Relaxed structures: amorphous SiO2/HfO2 with an oxide layer of 75% B and 25% Sc

Each slab has the added oxide between SiO2 below and HfO2 above. Learned potentials melted, quenched and relaxed it. DFT then relaxed only its middle, for up to 12 steps.

A slab (B6Hf24O108Sc2Si24), relaxed in r2SCAN:
164
Lattice="10.5 0 0 0 10.5 0 0 0 29" pbc="T T F"
O 8.869 8.301 5.406
O 10.175 5.834 5.527
O 0.759 0.532 5.663
O 0.396 3.266 5.709
O 6.502 7.397 5.653
O 6.655 10.052 5.656
O 6.299 2.237 5.793
O 8.28 4 5.808
O 0.887 8.255 5.968
Si 10.03 7.358 6.094
Si 7.415 8.677 6.05
Si 9.808 4.388 6.202
O 5.803 4.938 6.205
Si 6.811 3.659 6.399
Si 0.844 1.93 6.514
Si 6.358 0.833 6.637
Si 0.954 9.727 6.649
Si 6.037 6.415 6.848
O 2.39 1.992 7.077
O 2.43 9.941 7.317
O 4.859 0.7 7.353
O 7.738 0.859 7.536
O 4.779 7.23 7.49
O 10.222 1.77 7.714
O 9.678 7.114 7.657
O 7.6 8.695 7.693
O 10.159 9.803 7.671
Si 3.263 0.778 7.788
O 9.866 4.404 7.816
O 6.827 3.411 7.996
O 7.197 6.24 8.007
Si 9.21 0.554 8.183
Si 8.287 7.394 8.425
O 2.878 5.903 8.558
O 4.265 3.652 8.815
Si 3.914 7.117 8.833
O 1.622 3.723 8.983
Si 0.06 4.052 9.237
Si 5.861 3.58 9.29
Si 2.974 4.485 9.338
O 2.786 8.259 9.272
O 3.223 0.84 9.387
O 8.867 0.239 9.729
O 8.479 7.687 9.945
O 10.301 5.446 10.034
O 6.013 2.222 10.106
O 10.162 2.903 10.335
O 6.344 4.763 10.326
O 4.645 7.287 10.31
Si 3.273 8.138 10.832
Si 2.944 0.628 10.958
O 3.104 4.698 10.964
Si 8.337 0.16 11.264
O 1.436 1.103 11.259
O 6.733 0.313 11.484
Si 5.735 1.569 11.546
Si 8.402 7.745 11.544
O 3.204 9.6 11.46
Si 9.99 5.514 11.619
O 4.14 1.401 11.737
Si 0.128 2.017 11.653
Si 7.018 5.258 11.736
O 8.569 4.721 11.881
O 7.09 6.874 11.922
O 2.525 7.141 11.857
O 9.287 1.187 12.035
O 8.532 9.246 12.011
O 9.71 7.016 12.132
Si 2.422 5.557 12.17
O 0.879 5.151 12.328
O 6.223 2.485 12.785
O 0.498 2.787 12.995
O 6.077 4.811 12.99
B 5.589 3.576 13.299
O 3.095 5.303 13.629
O 4.505 3.425 14.103
B 3.576 4.334 14.484
Hf 0.369 2.794 14.981
O 8.614 4.649 15.038
O 0.358 5.19 15.043
B 9.582 5.626 15.206
O 9.347 1.704 15.286
O 2.025 1.837 15.359
B 7.335 4.884 15.56
O 9.252 6.858 15.716
O 3.059 4.314 15.752
O 6.957 6.201 15.785
O 6.622 3.84 16.014
O 6.312 0.202 16.146
Sc 7.671 1.616 16.215
Sc 1.875 5.931 16.211
B 7.96 7.066 16.22
O 2.688 7.795 16.331
Hf 2.762 2.559 17.041
B 3.896 7.567 16.952
O 0.757 3.342 17.067
O 7.706 8.024 17.145
O 4.581 8.698 17.363
O 4.204 6.334 17.473
O 1.246 0.403 17.728
O 3.964 0.841 17.664
Hf 6.52 9.622 17.741
O 0.759 5.865 17.81
O 8.127 0.365 17.864
O 8.133 2.958 17.863
O 4.613 3.256 17.884
Hf 2.786 9.757 18.012
O 8.129 5.462 18.066
Hf 6.384 4.123 18.183
Hf 9.837 4.258 18.269
O 2.512 2.58 19.135
O 2.633 8.072 19.186
Hf 8.15 1.526 19.442
Hf 4.532 1.761 19.423
Hf 8.051 6.984 19.402
O 9.774 7.911 19.389
O 6.285 7.987 19.382
Hf 0.923 1.321 19.484
O 9.947 2.722 19.532
Hf 4.438 6.833 19.484
Hf 0.986 6.869 19.533
O 6.084 0.239 19.59
O 6.368 2.749 19.66
O 6.015 5.438 19.753
O 2.784 0.126 19.893
O 9.727 0.249 20.001
O 9.876 5.381 19.962
O 2.792 5.649 19.977
O 0.988 1.355 21.554
O 4.492 1.35 21.553
O 7.996 1.354 21.557
O 0.992 6.606 21.566
O 4.494 6.601 21.562
O 7.999 6.603 21.561
O 4.497 9.323 21.748
O 0.995 4.078 21.762
O 4.491 4.074 21.751
O 7.996 4.077 21.756
O 0.996 9.325 21.754
O 8 9.326 21.751
Hf 2.744 5.192 22.049
Hf 6.244 5.191 22.043
Hf 9.746 5.194 22.05
Hf 2.746 10.44 22.033
Hf 6.248 10.441 22.037
Hf 9.747 10.445 22.04
Hf 0.993 2.603 23.144
Hf 4.492 2.603 23.139
Hf 7.994 2.605 23.143
Hf 0.996 7.859 23.149
Hf 4.497 7.857 23.143
Hf 7.998 7.857 23.144
O 2.742 1.31 23.505
O 6.243 1.31 23.51
O 9.744 1.312 23.514
O 2.746 6.564 23.52
O 6.249 6.561 23.514
O 9.745 6.564 23.524
O 2.745 3.751 23.576
O 6.24 3.751 23.566
O 9.743 3.754 23.576
O 2.749 9.006 23.567
O 6.247 9.003 23.565
O 9.747 9.008 23.571

A slab (B6Hf24O108Sc2Si24), relaxed in r2SCAN:
164
Lattice="10.5 0 0 0 10.5 0 0 0 29" pbc="T T F"
O 4.819 0.511 5.497
O 5.513 8.206 5.649
O 2.461 5.691 5.66
O 10.147 10.12 5.737
O 2.208 0.648 5.825
O 5.112 5.533 5.838
O 7.657 6.452 5.802
O 1.726 8.403 5.764
O 7.354 10.024 5.765
O 3.628 3.132 5.851
O 10.402 6.494 6.031
Si 5.764 9.775 6.092
Si 3.611 1.467 6.173
Si 6.106 6.777 6.241
Si 1.202 9.896 6.244
Si 3.704 4.766 6.263
Si 1.471 6.856 6.298
Si 8.765 9.824 6.582
Si 8.962 6.721 6.773
O 8.879 8.307 7.178
O 5.441 9.821 7.699
O 8.666 0.412 7.771
O 3.866 1.414 7.774
O 6.324 6.992 7.846
O 1.096 9.805 7.848
O 8.414 3.063 7.919
O 3.632 4.993 7.884
O 1.766 6.825 7.907
O 8.94 5.704 8.052
Si 5.03 0.634 8.591
O 6.371 1.542 8.641
Si 7.987 1.631 8.568
Si 3.048 6.274 8.729
Si 8.961 4.293 8.849
O 4.09 7.516 8.927
O 0.04 3.918 9.21
Si 5.673 7.421 9.255
O 1.016 1.296 9.444
Si 0.953 10.17 9.411
O 6.317 8.805 9.812
O 8.983 1.785 9.904
Si 0.011 2.44 10.004
O 10.029 9.657 10.035
O 4.491 0.734 10.12
O 8.038 4.334 10.18
O 2.545 5.784 10.171
O 2.042 9.43 10.389
O 5.926 6.429 10.515
O 5.746 3.047 10.737
Si 4.521 2.027 11.163
O 3.07 2.775 11.241
Si 6.864 9.261 11.241
O 7.134 0.341 11.269
Si 7.156 3.606 11.338
O 0.436 2.742 11.526
Si 9.66 9.403 11.594
O 8.263 8.541 11.658
Si 2.748 5.872 11.768
Si 5.725 5.885 12.04
Si 1.977 8.944 11.967
O 4.222 5.371 12.169
O 2.655 7.457 12.205
O 7.986 2.578 12.267
Si 1.833 3.13 12.258
O 0.39 8.645 12.304
O 9.443 0.293 12.422
O 6.808 4.779 12.377
O 5.688 9.075 12.383
Si 7.976 1.002 12.54
O 1.785 4.772 12.477
O 4.846 1.535 12.63
O 2.57 10.121 12.899
O 5.967 6.923 13.258
B 5.458 8.145 13.413
O 1.857 2.318 13.665
Sc 5.324 0.2 13.835
O 7.273 0.565 13.92
O 4.827 8.655 14.479
Hf 2.048 0.62 14.663
O 1.757 8.994 14.996
O 4.049 0.755 15.263
O 10.491 0.175 15.441
O 3.67 6.027 15.426
O 9.636 2.393 15.546
O 9.512 6.884 15.504
O 7.8 4.745 15.63
B 8.311 7.513 15.642
Sc 3.28 7.927 15.692
O 8.477 8.923 15.65
B 9.534 1.066 15.793
O 7.115 6.988 15.974
Hf 0.204 8.493 16.1
O 4.754 4.02 16.213
Hf 9.632 4.21 16.241
B 3.911 5.108 16.341
B 7.096 5.635 16.324
B 7.78 9.905 16.373
O 8.392 0.638 16.555
O 2.105 1.237 16.759
O 1.534 7.168 16.842
O 6.628 9.607 17.004
O 0.985 3.944 17.063
O 3.355 9.393 17.141
Hf 4.145 0.859 17.276
O 6.603 5.376 17.608
O 6.045 2.04 17.705
O 3.473 5.228 17.712
O 8.783 3.633 17.899
O 10.101 9.032 17.96
Hf 5.095 3.816 18.133
O 9.887 5.875 18.195
Hf 1.426 2.333 18.314
Hf 1.481 5.681 18.33
O 3.552 2.487 18.382
O 9.966 1.411 18.686
Hf 7.861 2.023 18.673
O 4.758 7.744 18.902
Hf 6.256 8.995 18.886
Hf 8.16 5.507 19.03
Hf 3.166 8.86 19.044
O 4.734 10.351 19.036
O 1.592 0.095 19.487
O 7.675 0.112 19.472
O 1.586 3.953 19.52
O 1.889 7.321 19.526
O 7.424 7.347 19.5
Hf 10.04 10.08 19.495
O 6.962 3.743 19.553
O 3.313 2.041 21.16
O 8.566 2.042 21.178
O 3.309 5.54 21.16
O 8.561 5.545 21.177
O 3.315 9.054 21.161
O 8.57 9.051 21.178
O 0.784 2.042 21.364
O 6.04 2.044 21.37
O 0.781 5.54 21.361
O 6.035 5.545 21.364
O 0.786 9.043 21.366
O 6.041 9.046 21.369
Hf 1.901 0.293 21.646
Hf 1.897 3.791 21.644
Hf 1.896 7.292 21.642
Hf 7.155 0.295 21.663
Hf 7.151 3.794 21.66
Hf 7.15 7.295 21.661
Hf 4.559 5.543 22.748
Hf 4.563 9.046 22.749
Hf 4.56 2.043 22.751
Hf 9.818 2.039 22.761
Hf 9.815 5.54 22.76
Hf 9.82 9.042 22.761
O 3.27 0.298 23.122
O 8.524 0.294 23.14
O 3.266 3.795 23.117
O 8.52 3.793 23.134
O 3.267 7.295 23.112
O 8.521 7.294 23.134
O 0.467 0.291 23.181
O 5.71 0.293 23.183
O 0.463 3.79 23.179
O 5.706 3.796 23.178
O 0.463 7.288 23.176
O 5.705 7.294 23.18

A slab (B6Hf24O108Sc2Si24), relaxed in r2SCAN:
164
Lattice="10.5 0 0 0 10.5 0 0 0 29" pbc="T T F"
O 3.032 5.545 5.428
O 3.666 2.724 5.504
O 1.016 7.548 5.462
O 8.821 7.913 5.729
O 10.329 9.98 5.653
O 4.324 0.111 5.889
O 6.169 8.656 5.853
O 1.853 0.997 6.035
O 9.912 2.078 6.149
O 6.963 6.157 6.092
Si 2.386 6.914 6.109
O 3.54 8.05 6.09
Si 10.304 8.427 6.131
Si 3.625 4.202 6.194
Si 3.38 1.358 6.356
Si 7.364 7.682 6.396
Si 4.714 9.126 6.434
Si 0.332 0.782 6.471
O 7.902 3.769 6.581
O 5.187 4.408 6.561
O 10.488 4.592 6.873
Si 6.7 4.818 6.938
Si 9.413 3.357 7.016
O 2.556 3.998 7.417
O 1.871 6.428 7.593
Si 1.29 4.928 7.829
O 10.494 8.426 7.761
O 3.558 1.579 7.963
O 7.48 7.823 7.995
O 4.841 9.188 8.035
O 0.295 0.471 8.075
O 6.757 5.049 8.55
O 9.469 2.91 8.577
Si 10.331 9.633 8.85
O 4.723 3.605 9.177
O 0.778 4.679 9.34
O 5.476 1.058 9.404
Si 4.258 2.101 9.354
Si 5.035 10.002 9.39
Si 7.607 8.449 9.49
O 8.908 9.436 9.573
Si 5.783 4.654 9.768
Si 10.199 3.59 9.895
O 0.993 9.079 9.854
O 6.43 9.434 9.901
O 3.543 9.907 10.047
O 5.1 6.046 10.27
O 7.394 7.297 10.651
O 0.542 2.559 10.796
Si 2.145 9.569 10.829
O 3.65 2.139 10.873
O 9.117 4.251 10.895
O 6.56 3.949 10.994
Si 5.907 7.004 11.311
O 1.462 0.335 11.5
O 5.146 8.367 11.677
Si 7.911 3.734 11.855
Si 0.935 1.698 12.103
O 2.632 8.625 12.07
O 8.037 2.171 12.231
Si 3.746 1.772 12.457
O 4.17 0.21 12.588
Si 4.086 9.095 12.641
O 5.912 6.172 12.688
B 8.798 1.274 12.945
O 2.237 2.203 12.976
O 10.165 1.523 13.081
O 7.875 4.574 13.252
O 10.305 8.749 13.339
O 4.84 2.549 13.425
O 8.224 0.195 13.516
Si 7.036 5.86 13.785
O 7.95 7.153 13.95
O 4.516 8.593 14.096
Hf 8.589 8.944 14.4
Si 0.898 8.798 14.496
O 1.883 7.525 14.647
O 1.768 10.14 14.59
B 5.283 2.179 14.676
O 1.153 4.818 15.122
O 4.622 1.049 15.22
O 6.28 5.467 15.194
O 6.254 2.783 15.415
B 4.474 8.451 15.421
B 1.377 3.541 15.502
O 2.608 2.971 15.64
O 10.252 8.771 15.801
O 7.161 9.131 15.842
Sc 2.128 0.994 15.894
Hf 2.366 6.184 15.934
O 4.485 7.176 15.965
O 0.353 2.756 16.072
B 5.195 5.881 16.11
O 4.061 4.982 16.172
B 4.896 0.231 16.281
O 4.304 9.482 16.305
Hf 6.904 3.89 16.933
O 5.72 0.511 17.341
O 8.797 5.181 17.442
O 5.906 5.72 17.391
O 3.334 1.443 17.545
O 1.777 7.363 17.477
O 1.308 10.494 17.486
Sc 3.49 3.51 17.586
Hf 10.246 3.779 17.707
O 1.699 4.712 17.71
Hf 7.093 9.419 17.732
O 8.933 10.445 17.674
O 8.357 2.739 17.907
Hf 10.479 9.025 17.869
O 5.522 3.158 18.145
O 8.529 7.998 18.095
O 5.802 8.273 18.775
O 0.224 2.357 19.008
Hf 4.965 1.367 19.127
Hf 1.631 6.237 19.129
Hf 8.859 6.375 19.126
Hf 1.927 1.087 19.151
Hf 8.943 1.213 19.165
Hf 5.404 6.471 19.19
O 0.114 7.586 19.353
O 3.336 2.651 19.534
O 3.568 5.671 19.504
O 7.027 0.373 19.552
O 10.446 5.059 19.573
O 7.088 5.477 19.697
O 0.048 10.384 19.686
O 3.561 10.462 19.704
O 1.783 1.193 21.308
O 5.291 1.195 21.302
O 8.793 1.19 21.311
O 1.78 6.441 21.308
O 5.289 6.44 21.304
O 8.785 6.44 21.308
O 1.784 3.916 21.496
O 5.287 3.919 21.497
O 8.784 3.912 21.497
O 1.788 9.168 21.499
O 5.292 9.17 21.487
O 8.794 9.165 21.499
Hf 0.033 5.035 21.789
Hf 3.534 5.037 21.789
Hf 7.038 5.037 21.791
Hf 0.041 10.288 21.797
Hf 3.541 10.288 21.785
Hf 7.045 10.288 21.786
Hf 1.786 2.452 22.888
Hf 5.288 2.453 22.886
Hf 8.786 2.451 22.892
Hf 1.785 7.702 22.888
Hf 5.288 7.705 22.881
Hf 8.787 7.7 22.889
O 0.041 1.163 23.268
O 3.542 1.164 23.253
O 7.038 1.164 23.255
O 0.035 3.603 23.317
O 3.535 3.605 23.316
O 7.036 3.606 23.321
O 0.035 6.411 23.26
O 3.536 6.416 23.254
O 7.038 6.415 23.26
O 0.038 8.853 23.324
O 3.541 8.855 23.311
O 7.036 8.856 23.311

A slab (B6Hf24O108Sc2Si24), relaxed in r2SCAN:
164
Lattice="10.5 0 0 0 10.5 0 0 0 29" pbc="T T F"
O 9.397 2.346 5.41
O 0.727 4.237 5.443
O 8.346 4.826 5.417
Si 9.644 3.925 5.812
O 1.41 1.772 5.88
O 10.32 10.194 5.901
O 6.551 6.678 6.023
O 3.377 3.662 6.087
Si 10.37 1.303 6.196
Si 1.814 3.294 6.29
O 2.364 9.515 6.405
Si 7.235 5.285 6.533
O 4.699 8.564 6.629
O 6.019 4.172 6.678
O 4.219 6.012 6.948
Si 0.819 9.331 6.855
Si 5.361 7.169 7.015
Si 4.443 4.417 7.071
O 0.429 7.787 7.184
O 9.6 4.135 7.399
Si 3.451 9.07 7.533
O 9.992 1.498 7.777
O 1.483 3.366 7.888
O 7.773 5.666 8.043
O 2.749 7.837 8.37
O 0.869 9.965 8.355
Si 0.24 4.218 8.517
Si 1.226 7.245 8.532
O 5.928 7.349 8.543
O 4.053 10.207 8.536
O 4.112 3.984 8.596
O 0.948 5.666 8.629
Si 10.428 0.563 9.031
Si 7.15 6.537 9.27
O 8.963 10.451 9.458
O 3.87 1.778 9.826
O 0.492 7.858 9.82
Si 4.677 0.407 9.854
O 6.314 0.671 9.854
O 10.067 3.774 9.9
O 8.036 7.669 10.03
Si 4.005 3.333 10.082
O 0.527 1.362 10.276
O 6.827 5.458 10.425
Si 7.827 0.52 10.477
Si 10.067 2.526 10.922
O 5.323 3.505 11.019
O 2.68 3.774 10.95
O 8.561 1.89 11.084
O 4.188 10.164 11.191
Si 0.624 7.925 11.405
Si 8.096 8.313 11.535
O 7.687 9.881 11.613
Si 6.275 4.624 11.691
O 1.797 9.003 11.74
O 1.08 6.446 11.886
O 9.653 8.232 12.029
O 4.238 7.849 12.124
O 0.382 3.022 12.222
Si 3.353 9.203 12.175
Si 1.939 3.525 12.378
O 6.974 7.564 12.433
O 5.307 5.563 12.579
O 7.449 4.076 12.681
Si 5.471 7.135 12.886
B 1.728 6.16 13.044
O 2.681 2.447 13.337
O 2.01 4.854 13.307
O 3.332 9.852 13.657
O 2.067 7.134 13.922
Si 7.858 3.902 14.274
O 5.26 7.399 14.452
O 9.457 3.9 14.703
O 7.515 2.435 14.849
B 2.713 10.236 14.792
Si 2.521 2.403 14.961
O 8.241 8.238 14.959
O 7.299 5.23 15.061
O 3.063 0.936 15.391
Sc 9.334 1.92 15.487
O 1.004 2.59 15.458
O 10.291 6.354 15.518
O 1.788 9.504 15.495
O 3.473 3.514 15.714
Hf 1.488 7.396 15.776
B 8.457 9.126 15.93
O 9.045 10.366 15.95
B 3.324 4.803 16.133
Hf 8.371 6.519 16.051
O 2.102 5.42 16.218
Sc 0.201 4.364 16.34
Hf 5.032 7.674 16.308
O 5.547 9.537 16.36
O 4.435 5.506 16.572
O 3.18 8.012 16.976
O 9.623 2.606 17.328
O 8.243 8.613 17.251
O 6.578 6.732 17.405
O 0.508 8.276 17.428
O 9.325 5.386 17.6
Hf 2.148 9.802 17.746
O 7.468 0.99 17.897
Hf 5.693 0.082 17.983
O 0.556 0.534 17.982
O 3.733 0.623 18.104
Hf 9.19 10.319 18.123
O 5.558 3.055 18.312
Hf 5.48 5.071 18.294
O 1.264 4.011 18.359
O 7.406 4.543 18.697
B 8.814 4.979 18.908
O 3.486 4.37 19.006
B 2.169 4.854 18.97
Hf 0.257 2.393 19.148
O 6.049 9.088 19.131
Hf 7.479 2.553 19.291
Hf 7.33 7.659 19.316
Hf 3.902 2.281 19.376
Hf 0.411 7.668 19.359
O 9.18 8.838 19.526
O 1.85 8.993 19.483
O 9.283 3.792 19.62
O 1.791 6.033 19.558
O 8.986 6.232 19.736
O 9.109 1.185 19.758
O 2.058 1.656 19.815
O 5.76 6.314 19.815
O 5.654 1.258 19.865
O 0.352 2.36 21.453
O 3.858 2.356 21.451
O 7.358 2.358 21.451
O 0.35 7.611 21.465
O 3.857 7.608 21.463
O 7.358 7.61 21.464
O 3.859 10.329 21.648
O 0.36 5.085 21.659
O 3.86 5.082 21.654
O 7.361 5.083 21.656
O 0.358 10.332 21.651
O 7.36 10.33 21.651
Hf 2.109 0.945 21.934
Hf 5.611 0.944 21.934
Hf 9.108 0.948 21.937
Hf 2.109 6.197 21.948
Hf 5.611 6.196 21.948
Hf 9.109 6.2 21.951
Hf 0.359 3.608 23.04
Hf 3.86 3.607 23.037
Hf 7.36 3.607 23.039
Hf 0.358 8.864 23.047
Hf 3.859 8.863 23.043
Hf 7.359 8.862 23.046
O 2.108 2.314 23.405
O 5.609 2.313 23.406
O 9.108 2.315 23.411
O 2.106 7.568 23.418
O 5.608 7.567 23.42
O 9.106 7.568 23.426
O 2.113 4.755 23.471
O 5.61 4.754 23.47
O 9.111 4.756 23.472
O 2.11 10.01 23.465
O 5.608 10.01 23.466
O 9.109 10.011 23.468

A slab (B6Hf24O108Sc2Si24), relaxed in r2SCAN:
164
Lattice="10.5 0 0 0 10.5 0 0 0 29" pbc="T T F"
O 9.19 0.723 5.439
O 6.332 1.3 5.418
O 3.861 0.31 5.581
O 1.359 10.039 5.664
O 3.289 8.157 5.845
O 3.444 5.372 5.997
Si 7.74 1.018 6.192
Si 2.856 9.693 6.227
Si 10.483 0.13 6.31
Si 4.929 1.329 6.271
O 4.402 2.863 6.352
Si 3.821 6.833 6.624
O 5.456 6.79 6.641
Si 3.469 4.04 6.947
O 7.414 4.981 6.911
O 1.947 3.514 6.997
O 8.003 7.577 7.007
O 7.447 10.14 6.974
O 9.841 3.925 7.145
O 0.426 1.409 7.18
O 7.867 2.301 7.179
O 9.927 9.384 7.183
Si 6.879 6.454 7.336
Si 0.567 2.962 7.571
Si 8.284 3.799 7.606
Si 8.409 9.022 7.612
O 5.157 0.792 7.805
O 3.045 9.826 7.857
O 3.082 6.84 8.102
O 3.98 4.497 8.452
O 5.314 8.679 8.625
Si 4.472 10.071 8.631
O 6.716 6.516 8.955
O 0.556 2.949 9.189
O 8.104 3.951 9.198
O 8.279 9.181 9.204
Si 3.449 5.807 9.275
Si 5.73 7.513 9.733
O 3.93 10.476 10.086
O 2.148 5.506 10.167
O 10.011 5.575 10.169
O 4.502 6.578 10.244
Si 0.531 1.984 10.506
Si 9.079 4.269 10.495
O 10.431 0.575 10.576
Si 7.656 9.358 10.685
O 6.773 0.216 10.83
O 2.17 2.081 10.888
Si 0.847 5.988 10.948
O 6.534 8.182 10.946
Si 3.313 0.983 11.194
O 10.043 3.176 11.344
O 0.865 7.575 11.374
O 4.67 1.784 11.627
O 8.092 4.769 11.708
O 8.697 9.214 11.896
Si 6.133 1.173 11.955
O 7.197 2.376 12.093
O 2.72 10.492 12.346
O 0.892 5.257 12.437
B 1.116 7.977 12.64
Si 7.517 3.76 12.806
O 0.536 9.222 13.091
O 5.96 0.468 13.42
O 0.813 1.588 13.408
Si 9.306 9.02 13.354
Si 1.58 0.177 13.472
O 6.213 4.241 13.582
B 1.561 5.832 13.566
O 1.726 7.2 13.576
Sc 0.42 3.458 13.664
O 8.99 7.535 13.934
O 8.697 3.503 13.994
B 5.925 1.262 14.534
O 1.789 4.902 14.477
O 8.892 10.036 14.487
B 5.758 5.002 14.641
O 6.073 6.316 14.693
O 2.13 10.368 14.901
O 7.125 1.646 15.077
O 4.787 1.734 15.091
Hf 7.512 7.432 15.328
Si 8.247 2.729 15.423
O 5.04 4.386 15.599
O 9.483 1.695 15.778
O 0.468 3.448 15.807
O 6.843 9.154 16.111
Si 4.6 2.946 16.203
O 2.985 6.372 16.217
B 0.185 2.22 16.271
O 3.043 2.963 16.529
O 7.895 3.79 16.533
Hf 8.689 10.207 16.513
Sc 2.538 0.059 16.788
B 3.247 7.51 16.841
Hf 2.036 4.735 16.917
O 7.998 6.727 17.019
O 2.37 8.536 17.001
O 10.218 9.121 16.957
O 0.853 1.416 17.116
O 4.508 7.641 17.536
O 4.433 0.16 17.587
O 5.447 2.728 17.575
O 7.953 1.17 17.747
O 0.855 6.33 17.905
Hf 5.832 9.2 18.03
O 7.885 9.078 18.396
O 0.926 3.742 18.541
Hf 7.312 3.692 18.476
O 3.314 4.979 18.496
Hf 0.829 8.594 18.561
O 1.935 10.314 18.734
O 6.302 5.334 18.861
Hf 7.892 6.858 19.004
O 8.869 4.981 19.089
Hf 0.885 1.529 19.213
Hf 4.668 1.488 19.156
Hf 4.322 6.398 19.254
O 10.086 10.213 19.409
Hf 8.219 0.373 19.524
Hf 0.304 5.361 19.459
O 6.046 10.496 19.543
O 6.073 7.748 19.636
O 2.806 2.171 19.73
O 9.789 7.452 19.699
O 2.677 7.572 19.736
O 9.488 2.23 19.762
O 6.309 2.547 19.818
O 0.926 1.155 21.378
O 4.423 1.156 21.38
O 7.925 1.155 21.379
O 0.927 6.406 21.383
O 4.424 6.405 21.384
O 7.922 6.407 21.383
O 0.924 3.677 21.571
O 4.424 3.677 21.576
O 7.925 3.677 21.574
O 0.924 8.927 21.574
O 4.427 8.929 21.573
O 7.923 8.927 21.577
Hf 2.673 2.559 21.864
Hf 6.174 2.56 21.864
Hf 9.674 2.559 21.864
Hf 2.675 7.81 21.867
Hf 6.173 7.808 21.87
Hf 9.674 7.809 21.868
Hf 0.925 5.143 22.962
Hf 4.423 5.143 22.965
Hf 7.924 5.143 22.963
Hf 0.925 10.394 22.96
Hf 4.426 10.394 22.961
Hf 7.925 10.393 22.962
O 2.673 1.183 23.336
O 6.175 1.177 23.331
O 9.674 1.179 23.332
O 2.674 6.434 23.339
O 6.171 6.428 23.339
O 9.674 6.43 23.337
O 2.671 3.992 23.39
O 6.175 3.988 23.393
O 9.675 3.99 23.391
O 2.676 9.243 23.39
O 6.173 9.237 23.398
O 9.675 9.239 23.394

A slab (B6Hf24O108Sc2Si24), relaxed in r2SCAN:
164
Lattice="10.5 0 0 0 10.5 0 0 0 29" pbc="T T F"
O 3.067 4.83 5.438
O 4.667 7.1 5.506
O 5.625 4.54 5.558
O 2.52 8.545 5.633
O 5.421 1.825 5.819
O 1.335 2.779 5.848
O 0.708 10.421 5.89
Si 4.436 5.567 5.952
O 0.04 7.7 5.968
O 4.965 9.688 5.951
O 9.241 5.176 6.078
Si 4.02 8.399 6.242
O 3.071 0.876 6.339
O 7.597 3.036 6.317
Si 5.995 3.208 6.423
Si 1.106 8.886 6.35
Si 1.522 1.25 6.453
Si 2.011 4.146 6.48
Si 4.64 0.647 6.584
Si 10.241 6.297 6.746
O 1.077 5.396 6.934
Si 8.636 4.002 7.048
O 4.352 5.691 7.573
O 9.753 3.099 7.789
O 2.792 3.655 7.833
O 5.402 3.393 7.947
O 3.855 8.33 7.872
O 1.115 1.322 7.998
O 1.316 8.785 7.977
O 5.012 0.699 8.168
O 7.817 4.798 8.204
O 9.558 6.74 8.165
Si 4.153 4.334 8.432
Si 10.461 2.067 8.806
Si 2.661 8.774 8.894
Si 8.626 5.834 9.134
O 2.941 10.223 9.521
Si 4.268 0.675 9.604
O 9.675 0.827 9.562
O 3.806 4.879 9.926
O 7.7 6.91 9.937
O 2.808 7.474 9.906
O 0.545 2.968 10.015
O 3.819 2.147 10.181
O 9.513 5.08 10.214
Si 3.768 6.356 10.631
O 5.179 0.025 10.793
O 5.358 6.625 10.841
Si 9.739 0.189 11.086
Si 6.89 6.713 11.321
O 0.133 9.282 11.362
Si 0.514 2.851 11.631
O 8.283 10.263 11.558
Si 3.462 2.435 11.775
Si 9.339 5.297 11.805
O 10.478 1.36 11.981
O 2.05 3.151 12.065
O 7.698 5.434 12.065
O 3.565 8.897 12.063
O 3.183 6.309 12.153
O 10.011 6.726 12.181
Si 4.384 10.265 12.196
O 3.323 0.959 12.438
O 10.076 3.979 12.379
O 4.715 3.169 12.492
O 6.873 7.765 12.553
Si 0.08 8.194 12.57
Si 3.078 7.686 13.016
Sc 7.518 9.721 13.234
O 1.506 7.952 13.326
O 5.378 10.233 13.463
B 5.088 3.597 13.744
O 9.558 8.762 13.77
O 7.859 0.925 14.047
O 4.18 7.719 14.235
O 4.337 4.6 14.302
Sc 6.088 6.993 14.337
O 6.194 3.095 14.365
Si 7.09 1.9 15.014
B 10.047 8.544 15.104
O 6.517 8.607 15.192
Hf 4.817 9.643 15.429
B 4.266 5.362 15.473
O 0.473 9.454 15.536
O 2.827 9.591 15.623
O 9.63 7.474 15.779
O 5.994 0.987 15.908
O 9.368 4.679 15.898
O 5.53 5.819 15.921
O 8.254 2.51 15.996
O 3.068 5.739 15.951
B 1.68 9.101 16.14
B 9.244 3.431 16.355
Hf 9.336 6.204 17.268
O 1.638 8.268 17.261
O 10.074 2.934 17.397
O 4.782 9.784 17.498
O 7.603 7.362 17.653
O 7.708 4.906 17.829
O 4.371 7.359 17.787
O 7.989 10.142 17.8
O 0.727 5.465 17.86
Hf 2.648 6.25 17.862
Hf 6.124 0.722 17.994
O 4.234 4.852 17.986
Hf 5.997 6.097 18.07
O 0.935 0.398 18.233
Hf 9.394 1.1 18.329
O 4.83 2.026 18.575
O 7.558 2.032 18.558
O 9.788 7.722 18.894
B 1.967 0.935 18.992
O 2.177 2.287 19.112
Hf 0.628 3.855 19.207
Hf 7.912 8.672 19.199
Hf 0.892 8.873 19.206
Hf 4.422 8.714 19.267
Hf 4.075 3.553 19.402
Hf 7.925 3.747 19.416
O 2.531 7.729 19.54
O 6.08 7.543 19.612
O 2.416 4.856 19.746
O 2.628 10.428 19.709
O 9.703 2.417 19.79
O 6.023 4.653 19.779
O 9.524 4.989 19.798
O 6.069 10.122 19.756
O 9.56 10.11 19.808
O 0.801 3.749 21.447
O 4.299 3.747 21.449
O 7.798 3.748 21.447
O 0.8 8.999 21.445
O 4.299 8.998 21.447
O 7.8 8.998 21.444
O 0.801 1.026 21.64
O 4.301 1.025 21.641
O 7.8 1.025 21.64
O 0.801 6.276 21.641
O 4.3 6.274 21.644
O 7.801 6.275 21.64
Hf 2.55 5.161 21.932
Hf 6.05 5.161 21.932
Hf 9.551 5.162 21.931
Hf 2.55 10.412 21.93
Hf 6.05 10.412 21.929
Hf 9.551 10.413 21.929
Hf 0.801 2.497 23.03
Hf 4.301 2.497 23.031
Hf 7.801 2.497 23.03
Hf 0.801 7.749 23.03
Hf 4.301 7.747 23.031
Hf 7.801 7.748 23.028
O 2.548 3.792 23.407
O 6.05 3.793 23.406
O 9.55 3.791 23.403
O 2.548 9.043 23.404
O 6.051 9.043 23.403
O 9.549 9.042 23.401
O 2.551 1.35 23.455
O 6.05 1.352 23.454
O 9.55 1.35 23.453
O 2.55 6.601 23.456
O 6.052 6.603 23.454
O 9.551 6.601 23.455
